Relaxed point defects in Ba5Sc6O14 (Cmc21)

Each is one defect in a periodic cell, named by the atoms that it adds and removes. Nearby atoms may have rearranged, and its site needn't be the most stable one. Unless it was free, the lattice is the bulk crystal's, which may come from another functional.

One interstitial Cl atom (Ba20ClO56Sc24, charge -1), loosely relaxed in r2SCAN:
101
Lattice="0 -12.1874 0 12.9332 0 0 6.4666 -6.0937 11.6644" pbc="T T T"
Ba 6.466 -6.015 0.119
Ba 1.847 -8.165 0.615
Ba 11.085 -8.162 0.617
Ba 4.685 -2.179 0.554
Ba 8.249 -2.179 0.554
O 6.468 -12.249 1.186
O 12.933 -5.913 1.251
O 12.932 -9.768 1.457
O 2.912 -12.501 1.602
O 10.024 -12.499 1.599
O 6.467 -3.827 1.622
O 12.936 -1.363 1.716
O 3.828 -6.485 1.882
O 9.103 -6.485 1.885
O 6.467 -8.207 1.953
O 2.806 -3.403 2.011
O 10.128 -3.401 2.01
O 3.514 -9.561 2.068
O 9.418 -9.562 2.07
Sc 1.782 -1.711 2.514
Sc 11.155 -1.709 2.511
Sc 4.669 -8.108 2.775
Sc 8.264 -8.108 2.776
Sc 6.467 -12.009 3.134
Sc 3.426 -4.967 3.111
Sc 9.505 -4.963 3.11
Sc 2.996 -11.23 3.233
Sc 9.937 -11.231 3.233
Sc 12.931 -5.78 3.208
Sc 12.932 -9.637 3.397
Sc 6.465 -3.622 3.537
O 12.931 -7.703 3.747
O 6.468 -13.865 3.871
O 4.813 -11.386 4.077
O 8.121 -11.386 4.078
O 11.096 -5.517 4.124
O 14.767 -5.518 4.124
Cl 12.933 -3.143 4.073
O 10.682 -13.016 4.225
O 15.187 -13.016 4.227
O 11.309 -10.212 4.381
O 14.555 -10.212 4.38
O 4.787 -4.256 4.419
O 8.144 -4.255 4.418
O 4.54 -7.891 4.72
O 8.393 -7.894 4.721
Ba 14.957 -7.75 5.514
Ba 10.907 -7.749 5.514
Ba 4.414 -13.666 5.556
Ba 8.524 -13.666 5.556
Ba 12.933 -12.312 5.77
Ba 6.466 -6.334 5.914
Ba 4.657 -10.087 6.366
Ba 8.274 -10.087 6.37
Ba 11.12 -4.2 6.453
Ba 14.744 -4.202 6.455
O 6.468 -12.263 7.004
O 12.931 -6.149 7.065
O 12.934 -14.597 7.306
O 6.464 -8.47 7.38
O 9.342 -14.903 7.738
O 16.526 -14.904 7.738
O 10.083 -11.875 7.699
O 15.788 -11.873 7.7
O 12.935 -10.513 7.82
O 10.102 -8.836 7.797
O 15.765 -8.835 7.799
O 9.305 -5.772 7.764
O 16.564 -5.773 7.763
O 6.467 -4.459 7.965
Sc 8.315 -16.412 8.588
Sc 17.552 -16.413 8.589
Sc 11.121 -10.384 8.573
Sc 14.748 -10.384 8.575
Sc 9.824 -13.396 8.943
Sc 16.049 -13.395 8.944
Sc 6.469 -12.387 8.965
Sc 9.598 -7.324 8.963
Sc 16.27 -7.323 8.964
Sc 12.932 -6.288 9.034
Sc 12.935 -14.678 9.251
Sc 6.467 -8.577 9.304
O 12.933 -16.613 9.703
O 6.47 -10.522 9.652
O 8.14 -12.97 9.926
O 17.732 -12.97 9.926
O 11.266 -6.917 9.954
O 14.6 -6.916 9.953
O 11.319 -13.924 10.143
O 14.551 -13.921 10.141
O 8.138 -7.937 10.178
O 17.729 -7.939 10.181
O 8.534 -16.372 10.513
O 17.333 -16.371 10.513
O 10.934 -10.443 10.516
O 14.934 -10.442 10.518
Ba 8.48 -10.661 11.412
Ba 17.39 -10.659 11.412
Ba 6.466 -17.894 11.527
Ba 10.902 -16.826 11.569
Ba 14.964 -16.824 11.569

One interstitial Cl atom (Ba20ClO56Sc24, charge +1), loosely relaxed in r2SCAN:
101
Lattice="0 -12.1874 0 12.9332 0 0 6.4666 -6.0937 11.6644" pbc="T T T"
Ba 6.469 -5.894 0.009
Ba 1.843 -8.245 0.507
Ba 11.087 -8.246 0.504
Ba 4.719 -2.096 0.496
Ba 8.216 -2.099 0.493
O 6.469 -12.159 1.147
O 12.933 -5.711 1.214
O 12.93 -9.822 1.476
O 6.468 -3.77 1.515
Cl 12.933 -3.744 1.588
O 2.816 -12.54 1.846
O 10.12 -12.54 1.845
O 3.622 -6.464 1.843
O 9.316 -6.468 1.844
O 3.632 -9.513 1.909
O 9.304 -9.516 1.909
O 6.469 -7.839 1.972
O 3.009 -3.4 1.951
O 9.924 -3.402 1.951
O 12.935 -1.763 1.973
Sc 4.654 -7.972 2.706
Sc 8.282 -7.975 2.707
Sc 1.924 -1.902 2.704
Sc 11.012 -1.904 2.702
Sc 6.469 -12.026 3.104
Sc 3.116 -11.017 3.088
Sc 9.822 -11.018 3.09
Sc 9.528 -4.95 3.113
Sc 3.405 -4.948 3.114
Sc 12.932 -5.837 3.255
Sc 12.935 -9.706 3.405
Sc 6.467 -3.646 3.441
O 12.934 -7.746 3.714
O 6.47 -13.885 3.803
O 4.798 -11.426 4.059
O 8.14 -11.426 4.06
O 11.226 -5.308 4.116
O 14.639 -5.307 4.115
O 11.292 -10.389 4.295
O 14.579 -10.389 4.293
O 4.845 -4.357 4.357
O 8.087 -4.364 4.356
O 10.887 -13.966 4.618
O 14.982 -13.967 4.621
O 4.454 -7.896 4.647
O 8.48 -7.898 4.648
Ba 4.484 -13.711 5.575
Ba 8.452 -13.71 5.577
Ba 10.915 -7.645 5.556
Ba 14.952 -7.645 5.555
Ba 12.935 -12.413 5.787
Ba 6.466 -6.316 5.854
Ba 4.676 -10.087 6.354
Ba 8.259 -10.085 6.355
Ba 11.105 -3.992 6.39
Ba 14.76 -3.99 6.39
O 12.933 -6.139 6.941
O 6.468 -12.239 7.009
O 12.932 -14.516 7.332
O 6.465 -8.466 7.377
O 12.936 -10.414 7.639
O 10.101 -11.858 7.684
O 15.769 -11.857 7.682
O 10.082 -8.805 7.75
O 15.788 -8.805 7.747
O 9.308 -5.755 7.701
O 16.559 -5.758 7.698
O 9.284 -14.891 7.771
O 16.582 -14.891 7.769
O 6.466 -4.436 7.863
Sc 11.157 -10.336 8.472
Sc 14.715 -10.335 8.472
Sc 8.285 -16.442 8.562
Sc 17.579 -16.443 8.56
Sc 9.827 -13.383 8.921
Sc 16.046 -13.381 8.919
Sc 9.578 -7.292 8.921
Sc 16.292 -7.294 8.92
Sc 12.934 -6.278 8.899
Sc 6.47 -12.369 8.964
Sc 12.937 -14.644 9.258
Sc 6.467 -8.588 9.307
O 12.936 -16.594 9.571
O 6.47 -10.527 9.678
O 8.15 -12.967 9.923
O 17.722 -12.966 9.922
O 11.272 -6.87 9.868
O 14.597 -6.873 9.866
O 11.273 -14 10.16
O 14.6 -13.995 10.159
O 8.14 -7.911 10.176
O 17.727 -7.915 10.178
O 11.051 -10.391 10.421
O 14.821 -10.392 10.422
O 8.479 -16.49 10.512
O 17.384 -16.493 10.51
Ba 8.656 -10.667 11.276
Ba 17.215 -10.666 11.275
Ba 10.951 -16.78 11.366
Ba 14.915 -16.783 11.367
Ba 6.467 -18.034 11.615

One interstitial Cl atom (Ba20ClO56Sc24, atomic moments summing to 0.9 μB), loosely relaxed in r2SCAN:
101
Lattice="0 -12.1874 0 12.9332 0 0 6.4666 -6.0937 11.6644" pbc="T T T"
Ba 1.834 -8.241 0.495
Ba 11.103 -8.24 0.497
Ba 4.692 -2.109 0.502
Ba 8.242 -2.109 0.502
O 6.468 -12.144 1.14
O 12.935 -6.246 1.122
O 12.935 -9.814 1.462
O 6.467 -3.775 1.511
Cl 12.933 -3.51 1.747
O 3.65 -6.431 1.822
O 9.285 -6.432 1.825
O 2.927 -12.545 1.854
O 10.008 -12.544 1.855
O 3.65 -9.498 1.917
O 9.287 -9.5 1.918
O 6.469 -7.83 1.957
O 2.972 -3.365 1.957
O 9.961 -3.366 1.957
O 12.933 -13.13 2.437
Sc 4.656 -7.945 2.698
Sc 8.281 -7.947 2.7
Sc 1.867 -1.823 2.723
Sc 11.067 -1.824 2.723
Sc 6.468 -12.02 3.097
Sc 3.139 -11.007 3.088
Sc 9.797 -11.008 3.091
Sc 12.934 -5.919 3.108
Sc 3.391 -4.918 3.094
Sc 9.542 -4.918 3.095
Sc 12.934 -9.747 3.395
Sc 6.468 -3.651 3.437
O 6.469 -13.887 3.781
O 12.934 -7.8 3.777
O 11.24 -5.364 4.049
O 14.626 -5.363 4.049
O 4.815 -11.414 4.074
O 8.121 -11.413 4.076
O 11.273 -10.394 4.298
O 14.597 -10.394 4.296
O 8.094 -4.35 4.358
O 4.84 -4.349 4.356
O 10.846 -13.995 4.64
O 15.022 -13.995 4.64
O 4.472 -7.889 4.642
O 8.462 -7.893 4.644
Ba 10.921 -7.648 5.536
Ba 14.947 -7.645 5.537
Ba 4.49 -13.708 5.571
Ba 8.447 -13.707 5.573
Ba 12.934 -12.441 5.724
Ba 6.466 -6.328 5.859
Ba 11.121 -4.022 6.334
Ba 14.747 -4.02 6.334
Ba 4.667 -10.08 6.352
Ba 8.266 -10.079 6.353
O 6.469 -12.218 7.008
O 12.934 -6.146 6.958
O 12.933 -14.549 7.288
O 6.464 -8.472 7.391
O 9.308 -14.916 7.741
O 16.561 -14.916 7.74
O 10.084 -11.867 7.659
O 15.784 -11.865 7.66
O 12.933 -10.508 7.703
O 9.305 -5.78 7.681
O 16.567 -5.781 7.681
O 10.1 -8.813 7.754
O 15.768 -8.813 7.754
O 6.468 -4.42 7.84
Sc 8.297 -16.457 8.536
Sc 17.573 -16.455 8.536
Sc 11.139 -10.364 8.491
Sc 14.727 -10.363 8.491
Sc 9.829 -13.398 8.893
Sc 16.043 -13.396 8.892
Sc 9.581 -7.302 8.924
Sc 16.291 -7.302 8.924
Sc 12.935 -6.275 8.913
Sc 6.47 -12.374 8.962
Sc 12.934 -14.653 9.22
Sc 6.468 -8.596 9.323
O 12.934 -16.594 9.593
O 6.469 -10.535 9.696
O 8.156 -12.987 9.883
O 17.715 -12.986 9.883
O 11.269 -6.869 9.875
O 14.602 -6.868 9.874
O 11.285 -13.99 10.131
O 14.583 -13.988 10.128
O 8.138 -7.907 10.184
O 17.732 -7.911 10.186
O 10.985 -10.427 10.436
O 14.883 -10.425 10.437
O 8.477 -16.52 10.482
O 17.391 -16.52 10.482
Ba 10.937 -16.778 11.377
Ba 14.931 -16.778 11.379
Ba 8.588 -10.718 11.368
Ba 17.282 -10.717 11.367
Ba 6.467 -18.013 11.624
Ba 12.934 -11.991 11.659

One interstitial Na atom (Ba20NaO56Sc24, charge +1), relaxed in r2SCAN:
101
Lattice="0 -12.1874 0 12.9332 0 0 6.4666 -6.0937 11.6644" pbc="T T T"
Ba 0.071 -12.006 0.02
Ba 5.75 -5.907 0.161
Ba 1.845 -8.21 0.529
Ba 11.243 -8.266 0.554
Ba 8.2 -2.181 0.554
Ba 4.589 -2.032 0.575
O 6.43 -12.154 1.164
O 12.977 -6.027 1.177
O 13.016 -9.876 1.543
O 6.341 -3.785 1.511
O 2.724 -12.566 1.872
O 10.099 -12.551 1.856
O 9.364 -9.515 1.942
O 9.376 -6.515 1.934
O 3.744 -6.448 1.87
O 12.893 -1.917 1.896
O 3.613 -9.514 1.96
O 6.474 -7.86 2.009
O 2.841 -3.424 1.971
O 10.03 -3.421 1.965
Sc 1.751 -1.919 2.734
Sc 11.095 -1.887 2.715
Sc 4.664 -8.025 2.785
Sc 8.302 -8.019 2.756
Sc 6.467 -12.013 3.112
Sc 3.068 -11.042 3.102
Sc 9.852 -11.037 3.118
Sc 12.954 -5.922 3.134
Sc 3.373 -4.927 3.134
Sc 9.592 -4.945 3.143
Sc 6.451 -3.646 3.441
Sc 12.96 -9.736 3.471
O 6.483 -13.888 3.774
O 12.938 -7.789 3.809
O 4.776 -11.434 4.046
O 8.139 -11.4 4.062
O 14.633 -5.355 4.092
O 11.292 -5.3 4.095
O 11.311 -10.43 4.349
O 8.096 -4.355 4.322
O 14.599 -10.411 4.384
O 4.803 -4.279 4.37
O 10.938 -13.964 4.656
O 14.89 -14.001 4.669
O 4.446 -7.884 4.7
O 8.489 -7.906 4.68
Ba 4.441 -13.732 5.521
Ba 8.481 -13.708 5.547
Ba 10.928 -7.598 5.571
Ba 14.935 -7.625 5.614
Ba 6.477 -6.321 5.825
Ba 12.945 -12.406 5.892
Ba 4.641 -10.111 6.356
Ba 8.26 -10.087 6.359
Ba 11.156 -3.971 6.377
Ba 14.756 -4.011 6.381
O 6.432 -12.279 7
O 12.955 -6.136 7.021
O 6.458 -8.446 7.273
O 12.966 -14.551 7.389
O 9.263 -14.903 7.75
O 10.081 -11.879 7.677
O 15.757 -11.897 7.673
O 10.11 -8.806 7.746
O 9.385 -5.762 7.693
O 16.515 -5.796 7.74
O 16.66 -14.929 7.756
O 15.758 -8.855 7.8
O 6.49 -4.57 7.892
O 12.935 -10.561 7.969
Sc 11.072 -10.361 8.55
Sc 8.314 -16.481 8.562
Sc 17.604 -16.509 8.576
Sc 14.784 -10.404 8.615
Sc 9.767 -13.393 8.914
Sc 16.115 -13.411 8.884
Sc 9.635 -7.286 8.927
Sc 6.441 -12.346 8.953
Sc 16.278 -7.337 8.957
Sc 12.964 -6.261 8.975
Sc 6.505 -8.496 9.189
Sc 12.957 -14.638 9.304
O 6.513 -10.446 9.532
O 12.991 -16.578 9.675
O 8.111 -12.941 9.916
O 11.297 -6.866 9.926
O 14.604 -6.928 9.946
O 17.685 -12.86 9.979
O 17.794 -7.895 10.149
O 8.139 -7.844 10.138
O 11.244 -13.986 10.158
O 14.642 -13.956 10.158
O 8.517 -16.485 10.507
O 17.436 -16.487 10.524
O 10.762 -10.37 10.492
O 15.105 -10.439 10.559
Ba 15.004 -16.85 11.434
Ba 10.957 -16.742 11.404
Ba 8.375 -10.585 11.411
Ba 17.612 -10.444 11.439
Na 15.112 -12.37 11.585

One interstitial Na atom (Ba20NaO56Sc24, charge -1), loosely relaxed in r2SCAN:
101
Lattice="0 -12.1874 0 12.9332 0 0 6.4666 -6.0937 11.6644" pbc="T T T"
Ba 12.932 -11.95 0.003
Ba 1.817 -8.216 0.542
Ba 11.113 -8.217 0.542
Ba 4.63 -2.119 0.567
Ba 8.304 -2.12 0.565
O 12.931 -6.241 1.109
O 6.467 -12.171 1.182
O 12.932 -9.817 1.412
O 6.467 -3.733 1.508
O 2.884 -12.392 1.798
O 10.047 -12.391 1.796
O 3.79 -9.384 1.923
O 9.141 -9.385 1.924
O 3.475 -6.301 1.964
O 9.456 -6.302 1.965
O 2.796 -3.22 1.991
O 10.137 -3.22 1.992
O 6.466 -7.369 2.164
Sc 1.653 -1.594 2.685
Sc 11.278 -1.594 2.686
Sc 4.63 -7.756 2.758
Sc 8.301 -7.756 2.759
O 12.932 -12.462 2.94
Sc 6.466 -12.095 3.14
Sc 3.211 -10.902 3.07
Sc 9.721 -10.903 3.07
Sc 12.933 -6.174 3.064
Sc 3.204 -4.739 3.173
Sc 9.728 -4.739 3.174
Sc 12.932 -10.17 3.32
Sc 6.466 -3.715 3.439
O 12.932 -8.047 3.693
O 6.465 -13.96 3.825
O 4.808 -11.482 4.093
O 8.123 -11.483 4.094
O 11.393 -5.356 4.124
O 14.472 -5.355 4.124
Na 12.934 -3.478 4.116
O 11.16 -10.348 4.332
O 14.705 -10.348 4.332
O 4.774 -4.301 4.353
O 8.158 -4.3 4.353
O 11.053 -14.262 4.597
O 14.814 -14.261 4.596
O 4.454 -7.925 4.691
O 8.476 -7.926 4.692
Ba 4.367 -13.8 5.503
Ba 8.564 -13.802 5.503
Ba 10.974 -7.815 5.465
Ba 14.889 -7.816 5.465
Ba 12.932 -12.527 5.823
Ba 6.466 -6.374 5.863
Ba 4.667 -10.151 6.376
Ba 8.265 -10.152 6.377
Ba 11.079 -4.213 6.529
Ba 14.789 -4.212 6.53
O 6.465 -12.26 7.011
O 12.934 -6.266 7.043
O 12.934 -14.69 7.321
O 6.465 -8.497 7.371
O 10.109 -11.92 7.662
O 15.759 -11.92 7.662
O 10.112 -8.856 7.744
O 15.755 -8.855 7.744
O 9.275 -5.785 7.739
O 16.591 -5.784 7.74
O 9.297 -14.933 7.777
O 16.571 -14.932 7.776
O 6.466 -4.445 7.832
O 12.934 -10.575 7.868
Sc 8.264 -16.457 8.582
Sc 17.602 -16.456 8.583
Sc 11.099 -10.403 8.555
Sc 14.768 -10.403 8.554
Sc 9.807 -13.407 8.937
Sc 16.06 -13.407 8.937
Sc 9.589 -7.345 8.916
Sc 16.279 -7.345 8.917
Sc 6.467 -12.379 8.966
Sc 12.933 -6.368 8.993
Sc 12.934 -14.703 9.257
Sc 6.467 -8.582 9.309
O 12.934 -16.656 9.614
O 6.467 -10.523 9.67
O 8.139 -12.991 9.91
O 17.728 -12.99 9.91
O 11.249 -6.921 9.923
O 14.618 -6.92 9.922
O 11.289 -14.016 10.149
O 14.577 -14.015 10.15
O 8.128 -7.873 10.146
O 17.739 -7.873 10.146
O 8.458 -16.499 10.517
O 17.408 -16.498 10.518
O 10.881 -10.438 10.495
O 14.986 -10.441 10.494
Ba 10.901 -16.813 11.405
Ba 14.965 -16.812 11.406
Ba 8.412 -10.663 11.535
Ba 17.454 -10.661 11.535
Ba 12.933 -11.903 11.617

One interstitial Na atom (Ba20NaO56Sc24, atomic moments summing to 0.4 μB), loosely relaxed in r2SCAN:
101
Lattice="0 -12.1874 0 12.9332 0 0 6.4666 -6.0937 11.6644" pbc="T T T"
Ba 1.844 -8.215 0.538
Ba 11.086 -8.214 0.539
Ba 4.632 -2.124 0.574
Ba 8.301 -2.124 0.573
O 12.932 -6.183 1.12
O 6.466 -12.162 1.177
O 12.931 -9.794 1.413
O 6.467 -3.733 1.507
O 2.961 -12.406 1.853
O 9.972 -12.406 1.853
O 3.795 -9.373 1.923
O 9.135 -9.373 1.924
O 2.694 -3.233 1.938
O 10.238 -3.234 1.938
O 3.461 -6.291 1.963
O 9.47 -6.292 1.965
O 6.465 -7.338 2.204
Sc 1.707 -1.564 2.69
Sc 11.225 -1.565 2.691
O 12.932 -12.571 2.784
Sc 4.624 -7.74 2.765
Sc 8.307 -7.741 2.766
Sc 6.466 -12.085 3.138
Sc 3.238 -10.878 3.092
Sc 9.693 -10.878 3.092
Sc 12.932 -6.17 3.074
Sc 3.183 -4.723 3.152
Sc 9.749 -4.724 3.153
Sc 12.932 -10.11 3.322
Sc 6.466 -3.713 3.437
O 12.932 -8.042 3.701
O 6.466 -13.955 3.811
O 4.826 -11.461 4.116
O 8.106 -11.461 4.116
O 11.411 -5.315 4.119
O 14.454 -5.314 4.119
Na 12.934 -3.434 4.19
O 11.181 -10.375 4.318
O 14.683 -10.375 4.317
O 4.751 -4.276 4.328
O 8.181 -4.277 4.329
O 11.035 -14.222 4.587
O 14.83 -14.221 4.587
O 4.432 -7.919 4.698
O 8.498 -7.919 4.699
Ba 4.381 -13.797 5.511
Ba 8.551 -13.798 5.512
Ba 10.969 -7.82 5.492
Ba 14.894 -7.821 5.492
Ba 12.933 -12.485 5.812
Ba 6.465 -6.382 5.866
Ba 4.679 -10.149 6.388
Ba 8.254 -10.148 6.389
Ba 11.074 -4.231 6.547
Ba 14.793 -4.232 6.547
O 6.466 -12.285 7.009
O 12.933 -6.291 7.042
O 12.934 -14.688 7.289
O 6.465 -8.48 7.383
O 10.113 -11.925 7.659
O 15.755 -11.925 7.659
O 9.29 -14.946 7.775
O 16.576 -14.946 7.775
O 12.934 -10.56 7.831
O 10.104 -8.858 7.761
O 15.763 -8.858 7.762
O 9.281 -5.8 7.767
O 16.588 -5.8 7.766
O 6.467 -4.478 7.851
Sc 11.109 -10.41 8.543
Sc 14.759 -10.41 8.543
Sc 8.264 -16.468 8.592
Sc 17.604 -16.467 8.592
Sc 9.816 -13.42 8.927
Sc 16.052 -13.42 8.927
Sc 9.579 -7.359 8.948
Sc 16.289 -7.359 8.947
Sc 6.467 -12.403 8.959
Sc 12.934 -6.386 8.995
Sc 12.934 -14.715 9.233
Sc 6.466 -8.588 9.314
O 12.934 -16.668 9.592
O 6.468 -10.535 9.645
O 8.144 -13.003 9.902
O 17.723 -13.002 9.902
O 11.249 -6.931 9.936
O 14.619 -6.931 9.934
O 11.293 -14.035 10.136
O 14.574 -14.034 10.137
O 8.123 -7.91 10.197
O 17.743 -7.911 10.198
O 8.462 -16.508 10.529
O 17.403 -16.509 10.529
O 10.91 -10.454 10.487
O 14.957 -10.454 10.487
Ba 10.919 -16.796 11.408
Ba 14.947 -16.797 11.408
Ba 8.462 -10.698 11.454
Ba 17.405 -10.697 11.454
Ba 6.466 -17.982 11.637
Ba 12.933 -11.933 11.631

One interstitial Al atom (AlBa20O56Sc24, charge +3), loosely relaxed in r2SCAN:
101
Lattice="0 -12.1874 0 12.9332 0 0 6.4666 -6.0937 11.6644" pbc="T T T"
Ba 0.09 -12.036 0.031
Ba 5.85 -6.195 0.123
Ba 1.804 -8.243 0.506
Ba 11.237 -8.206 0.469
Ba 4.651 -2.078 0.596
Ba 8.261 -1.515 0.669
Al 8.438 -4.543 0.912
O 6.435 -11.932 1.175
O 12.968 -6.056 1.172
O 6.858 -3.89 1.383
O 12.914 -9.875 1.537
O 8.698 -6.147 1.601
O 2.542 -12.671 1.834
O 9.384 -9.38 1.93
O 3.79 -6.538 1.858
O 9.653 -3.628 1.881
O 12.779 -2.39 1.904
O 10.206 -12.641 1.998
O 3.451 -9.611 1.998
O 6.358 -8.225 1.999
O 2.925 -3.494 1.951
Sc 8.191 -7.912 2.526
Sc 1.684 -2.086 2.703
Sc 4.554 -8.163 2.82
Sc 11.007 -2.16 2.756
Sc 6.404 -11.831 3.127
Sc 2.92 -11.17 3.11
Sc 9.861 -10.975 3.077
Sc 12.963 -5.897 3.13
Sc 3.405 -5.018 3.115
Sc 6.541 -3.563 3.362
O 6.471 -13.802 3.546
Sc 12.889 -9.699 3.461
Sc 9.371 -5.248 3.471
O 12.93 -7.756 3.832
O 8.132 -11.268 4.026
O 11.25 -5.276 4.02
O 4.671 -11.43 4.066
O 14.654 -5.349 4.092
O 8.712 -7.044 4.226
O 4.921 -4.291 4.21
O 14.467 -10.489 4.376
O 11.206 -10.321 4.382
O 8.079 -4.101 4.459
O 14.905 -14.009 4.612
O 10.942 -14.082 4.65
O 4.404 -7.882 4.727
Ba 4.453 -13.747 5.479
Ba 8.471 -13.739 5.487
Ba 10.955 -7.616 5.622
Ba 14.89 -7.648 5.666
Ba 6.363 -6.22 5.839
Ba 12.932 -12.354 5.896
Ba 4.654 -10.079 6.398
Ba 11.169 -3.989 6.391
Ba 14.761 -3.968 6.366
Ba 8.35 -10.264 6.49
O 6.505 -12.28 6.933
O 12.939 -6.189 7.004
O 6.621 -8.441 7.177
O 12.958 -14.51 7.3
O 9.276 -14.887 7.709
O 10.194 -11.834 7.749
O 9.395 -5.766 7.71
O 16.629 -5.744 7.658
O 16.624 -14.835 7.764
O 15.779 -11.777 7.84
O 10.16 -8.816 7.808
O 6.494 -4.437 7.826
O 15.787 -8.798 7.935
O 13.044 -10.484 8.077
Sc 8.318 -16.46 8.536
Sc 17.62 -16.406 8.546
Sc 11.178 -10.323 8.653
Sc 14.84 -10.324 8.802
Sc 9.77 -13.394 8.891
Sc 6.467 -12.358 8.899
Sc 16.093 -13.355 8.977
Sc 9.672 -7.274 8.961
Sc 16.353 -7.203 8.97
Sc 12.962 -6.249 8.962
Sc 6.584 -8.476 9.114
Sc 12.911 -14.601 9.206
O 6.583 -10.437 9.433
O 12.903 -16.541 9.541
O 8.123 -12.932 9.892
O 14.676 -6.716 9.944
O 17.753 -12.835 9.952
O 11.339 -6.882 9.991
O 11.214 -14.019 10.139
O 8.184 -7.886 10.146
O 17.898 -7.818 10.091
O 14.567 -13.985 10.153
O 8.472 -16.498 10.488
O 17.395 -16.436 10.491
O 10.922 -10.376 10.606
O 15.15 -10.401 10.87
Ba 14.915 -16.454 11.272
Ba 8.48 -10.615 11.349
Ba 10.941 -16.687 11.382
Ba 17.847 -10.389 11.473

One interstitial Al atom (AlBa20O56Sc24, charge +1), loosely relaxed in r2SCAN:
101
Lattice="0 -12.1874 0 12.9332 0 0 6.4666 -6.0937 11.6644" pbc="T T T"
Ba 12.785 -12.112 0.094
Ba 6.323 -5.883 0.06
Ba 4.744 -2.139 0.428
Ba 11.348 -8.249 0.517
Ba 8.337 -1.959 0.581
Ba 2.104 -7.911 0.683
O 6.53 -12.166 1.219
O 13.217 -6.039 1.162
O 13.306 -9.808 1.376
O 6.44 -3.754 1.595
O 2.916 -12.514 1.795
O 10.369 -12.618 1.924
O 3.837 -9.532 1.929
O 6.796 -7.994 1.919
O 4.079 -6.478 1.897
O 9.667 -6.474 1.916
O 2.968 -3.397 1.883
O 9.846 -3.362 2.044
O 13.043 -1.819 1.98
O 9.568 -9.485 2.063
Sc 4.97 -8.084 2.721
Sc 1.939 -1.86 2.69
Sc 8.535 -7.927 2.785
Sc 11.259 -2.092 2.83
Sc 3.642 -4.882 3.003
Sc 10.053 -11.104 3.143
Sc 3.282 -11.049 3.089
Sc 13.161 -5.799 3.089
Sc 6.61 -12.081 3.173
Sc 9.933 -4.975 3.173
Sc 13.178 -9.682 3.312
Sc 6.747 -3.715 3.482
O 11.827 -4.4 3.624
O 13.086 -7.73 3.743
O 6.81 -13.956 3.891
O 14.926 -5.382 3.994
O 4.91 -11.566 4.111
O 8.272 -11.325 4.074
O 11.601 -10.45 4.256
O 14.788 -10.323 4.322
O 5.014 -4.256 4.334
O 8.226 -4.847 4.431
O 15.088 -13.937 4.637
O 4.582 -8.047 4.635
O 11.009 -13.816 4.727
O 8.196 -7.703 4.803
Ba 15.152 -7.608 5.442
Al 9.014 -6.243 5.433
Ba 4.672 -13.923 5.601
Ba 8.651 -13.416 5.715
Ba 13.13 -12.332 5.838
Ba 11.644 -8.16 5.994
Ba 5.881 -6.278 6.073
Ba 11.296 -3.857 6.218
Ba 14.744 -3.95 6.271
Ba 4.395 -10.295 6.428
Ba 7.992 -9.878 6.359
O 13.04 -6.083 6.996
O 6.301 -12.226 7.056
O 8.563 -5.953 7.166
O 12.993 -14.465 7.4
O 6.061 -8.499 7.426
O 6.254 -16.091 7.748
O 9.885 -11.837 7.746
O 16.653 -5.716 7.683
O 9.382 -14.979 7.757
O 16.349 -14.831 7.807
O 15.353 -11.754 7.751
O 12.642 -10.086 7.752
O 9.788 -8.729 7.818
O 15.607 -8.712 7.801
Sc 8.111 -16.455 8.233
Sc 17.435 -16.286 8.637
Sc 10.84 -10.267 8.591
Sc 14.463 -10.161 8.592
Sc 15.769 -13.309 8.933
Sc 9.68 -13.4 8.963
Sc 6.292 -12.435 9.002
Sc 16.185 -7.206 8.958
Sc 9.215 -7.079 8.958
Sc 12.873 -6.201 8.955
Sc 12.764 -14.633 9.314
Sc 6.193 -8.649 9.337
O 12.766 -16.56 9.709
O 6.223 -10.583 9.713
O 11.104 -6.87 9.697
O 7.964 -13.14 9.916
O 17.492 -12.973 9.893
O 14.54 -6.72 9.941
O 8.571 -5.216 9.875
O 7.915 -8.049 10.14
O 11.076 -14 10.242
O 14.379 -13.938 10.228
O 17.524 -7.914 10.274
O 10.8 -10.446 10.528
O 14.712 -10.316 10.517
O 17.303 -16.477 10.572
Ba 10.7 -16.881 11.317
Ba 17.103 -10.748 11.434
Ba 8.31 -10.485 11.368
Ba 14.785 -16.545 11.529
